Relaxed structures: Fm-3m Co2FeAl(111) on P-3m1 La2O3(0001)

1 cell of Co2FeAl(111) on 1 of La2O3(0001), with [01-1] along [11-20]; the film is strained by −1.7% and −1.7% in the plane and +1.8% along its normal. The learned potential PET-MAD placed the film on the substrate, for up to three pairs of terminations. DFT then relaxed up to 6 Å on each side of the interface, with the rest of the substrate held and the rest of the film rigid, and the same atoms of each slab alone.

The interface (4 Al, 8 Co, 4 Fe, 6 La and 9 O atoms), relaxed in r2SCAN+rVV10:
31
Lattice="3.9241 0 0 -1.9621 3.3984 0 0 0 44.8" pbc="T T F"
O -0.001 2.262 7.039
La 1.959 1.127 7.667
O 0.003 0.007 9.202
La -0.003 2.263 10.696
O 1.964 1.134 11.37
O 0 2.266 13.136
La 1.962 1.133 13.794
O 0 0 15.284
La 0 2.266 16.775
O 1.962 1.133 17.433
O 0 2.267 19.222
La 1.962 1.133 19.882
O 0.001 0.003 21.382
La 0.002 2.271 22.871
O 1.963 1.138 23.467
Fe 1.962 1.14 25.391
Co 0.001 2.273 26.128
Al 0.001 0.007 26.935
Co 1.962 1.141 27.774
Fe 0 2.273 28.625
Co 0 0.008 29.421
Al 1.961 1.141 30.257
Co -0.002 2.275 31.072
Fe -0.002 0.009 31.902
Co 1.96 1.142 32.731
Al -0.002 2.275 33.561
Co -0.002 0.009 34.39
Fe 1.96 1.142 35.22
Co -0.002 2.275 36.05
Al -0.002 0.009 36.879
Co 1.96 1.142 37.709

The strained slab of Fm-3m Co2FeAl(111) alone (4 Al, 8 Co and 4 Fe atoms), relaxed in r2SCAN+rVV10:
16
Lattice="3.9241 0 0 -1.9621 3.3984 0 0 0 25.6" pbc="T T F"
Fe 1.962 1.146 6.74
Co 0.001 2.278 7.459
Al 0.002 0.012 8.253
Co 1.964 1.145 9.088
Fe 0.002 2.277 9.944
Co 0.002 0.012 10.735
Al 1.964 1.145 11.578
Co 0.001 2.278 12.385
Fe 0.001 0.012 13.215
Co 1.963 1.145 14.044
Al 0.001 2.278 14.874
Co 0.001 0.012 15.703
Fe 1.963 1.145 16.533
Co 0.001 2.278 17.363
Al 0.001 0.012 18.192
Co 1.963 1.145 19.022

The strained slab of Fm-3m Co2FeAl(111) alone (4 Al, 8 Co and 4 Fe atoms), relaxed in r2SCAN+rVV10:
16
Lattice="3.9241 0 0 -1.9621 3.3984 0 0 0 25.6" pbc="T T F"
Al 1.933 1.15 6.727
Co -0.028 2.282 7.567
Fe 3.898 0.016 8.184
Co 1.934 1.149 9.14
Al -0.027 2.282 9.945
Co 3.897 0.016 10.75
Fe 1.935 1.149 11.564
Co -0.026 2.281 12.385
Al 3.898 0.016 13.215
Co 1.936 1.148 14.044
Fe -0.026 2.281 14.874
Co 3.898 0.016 15.703
Al 1.936 1.148 16.533
Co -0.026 2.281 17.363
Fe 3.898 0.016 18.192
Co 1.936 1.148 19.022

The interface (4 Al, 8 Co, 4 Fe, 6 La and 9 O atoms), relaxed in r2SCAN+rVV10:
31
Lattice="3.9241 0 0 -1.9621 3.3984 0 0 0 44.8" pbc="T T F"
O -0.001 2.262 7.082
La 1.959 1.127 7.71
O 0.003 0.007 9.245
La -0.003 2.263 10.739
O 1.964 1.134 11.412
O 0 2.266 13.178
La 1.962 1.133 13.836
O 0 0 15.327
La 0 2.266 16.817
O 1.962 1.133 17.476
O -0.001 2.266 19.259
La 1.961 1.134 19.919
O 3.922 0 21.409
La -0.003 2.268 22.913
O 1.959 1.134 23.412
Co 1.96 1.133 25.278
Fe 3.922 0.001 26.163
Co -0.004 2.267 26.816
Al 1.96 1.133 27.744
Co 3.922 0 28.572
Fe -0.003 2.266 29.389
Co 1.96 1.133 30.195
Al 3.922 0 31.03
Co -0.002 2.266 31.859
Fe 1.96 1.133 32.689
Co 3.922 0 33.518
Al -0.002 2.266 34.348
Co 1.96 1.133 35.178
Fe 3.922 0 36.007
Co -0.002 2.266 36.837
Al 1.96 1.133 37.666

The strained slab of Fm-3m Co2FeAl(111) alone (4 Al, 8 Co and 4 Fe atoms), relaxed in r2SCAN+rVV10:
16
Lattice="3.9241 0 0 -1.9621 3.3984 0 0 0 25.6" pbc="T T F"
Co 1.946 1.138 6.683
Fe 3.908 0.005 7.536
Co -0.016 2.271 8.186
Al 1.946 1.138 9.102
Co 3.908 0.005 9.922
Fe -0.016 2.271 10.746
Co 1.946 1.138 11.553
Al 3.908 0.005 12.385
Co -0.016 2.271 13.215
Fe 1.946 1.138 14.044
Co 3.908 0.005 14.874
Al -0.016 2.271 15.703
Co 1.946 1.138 16.533
Fe 3.908 0.005 17.363
Co -0.016 2.271 18.192
Al 1.946 1.138 19.022
